Relaxed surfaces of Pd3Te2 (R32)

Miller indices refer to the conventional cell with roughly a = 6.7 Å, c = 8.2 Å. A slab's termination, or an adsorbate's site, needn't be the most stable one. Unless it was free, the lattice is the bulk crystal's, which may come from another functional.

A (10-11) slab (9 Pd and 6 Te atoms), relaxed in r2SCAN:
15
Lattice="4.7587 0 0 -0.1004 4.7576 0 0 0 26.2768" pbc="T T F"
Te 1.123 1.202 7.085
Pd 2.179 3.608 7.375
Pd 3.497 1.192 8.364
Pd 1.108 2.252 9.583
Te 3.515 3.549 9.628
Te 1.009 0.978 11.907
Pd 2.208 3.387 11.966
Pd 3.391 1.038 13.138
Pd 1.018 2.171 14.311
Te 3.401 3.421 14.37
Te 0.882 0.861 16.649
Pd 2.129 3.295 16.694
Pd 3.239 0.928 17.912
Pd 0.796 2.195 18.902
Te 3.179 3.301 19.192

A (01-12) slab (30 Pd and 20 Te atoms), relaxed in r2SCAN with the first 24 atoms held:
50
Lattice="4.7587 0 0 0 13.6009 0 0 0 30.9184" pbc="T T F"
Te 0.888 0 12.058
Te 0.888 6.8 12.058
Te 3.368 3.4 12.205
Te 3.368 10.201 12.205
Pd 3.269 5.967 12.98
Pd 3.269 12.767 12.98
Pd 2.078 1.667 13.795
Pd 2.078 8.467 13.795
Pd 0.887 5.967 14.611
Pd 0.887 12.767 14.611
Te 0.788 3.4 15.385
Te 0.788 10.201 15.385
Te 3.268 0 15.533
Te 3.268 6.8 15.533
Pd 3.169 2.567 16.307
Pd 3.169 9.367 16.307
Pd 1.978 5.067 17.123
Pd 1.978 11.868 17.123
Pd 0.787 2.567 17.939
Pd 0.787 9.367 17.939
Te 0.687 0 18.713
Te 0.687 6.8 18.713
Te 3.168 3.4 18.861
Te 3.168 10.201 18.861
Te 3.262 0.354 8.045
Te 2.5 6.961 8.428
Te 1.124 10.069 8.659
Te 0.93 3.558 8.766
Pd 0.944 0.835 9.12
Pd 4.376 12.032 9.298
Pd 3.336 2.532 9.563
Pd 0.046 6.52 9.551
Pd 3.445 9.234 9.593
Pd 2.328 5.109 10.428
Pd 2.046 11.831 10.534
Pd 1.005 9.315 11.249
Pd 0.988 2.618 11.306
Pd 3.067 12.818 19.61
Pd 3.052 5.917 19.666
Pd 2.007 8.431 20.385
Pd 1.727 1.707 20.487
Pd 0.608 5.824 21.321
Pd 4.014 3.089 21.373
Pd 0.723 12.73 21.354
Pd 4.435 8.62 21.618
Pd 3.117 11.034 21.793
Te 3.133 0.162 22.149
Te 2.927 6.656 22.258
Te 1.557 3.556 22.493
Te 0.798 10.546 22.861

A (21-31) slab (18 Pd and 12 Te atoms), relaxed in r2SCAN with the first 12 atoms held:
30
Lattice="4.7587 0 0 -0.3013 10.5462 0 0 0 26.621" pbc="T T F"
Pd 0.887 9.953 10.898
Te 0.988 3.559 11.432
Pd 3.369 4.163 12.518
Pd 2.279 1.495 12.56
Te 3.368 6.849 12.552
Pd 0.987 5.707 13.044
Te 0.788 9.859 13.577
Te 3.469 2.602 14.698
Pd 2.078 7.795 14.705
Pd 3.169 10.463 14.664
Pd 1.088 1.461 15.189
Te 0.888 5.613 15.723
Te 1.097 1.53 7.179
Te 3.424 4.767 8.228
Pd 3.467 2.131 8.258
Pd 2.004 10.12 8.386
Pd 1.069 3.666 8.742
Te 0.913 7.868 9.184
Pd 3.274 8.403 10.322
Te 3.598 0.542 10.438
Pd 2.192 5.734 10.388
Pd 2.151 3.595 16.769
Pd 3.277 6.195 16.843
Te 3.373 8.843 16.832
Pd 0.931 7.758 17.294
Te 0.696 1.505 17.931
Pd 1.922 10.111 18.469
Pd 3.122 2.187 18.884
Pd 0.674 3.78 19.173
Te 3.054 4.854 19.158
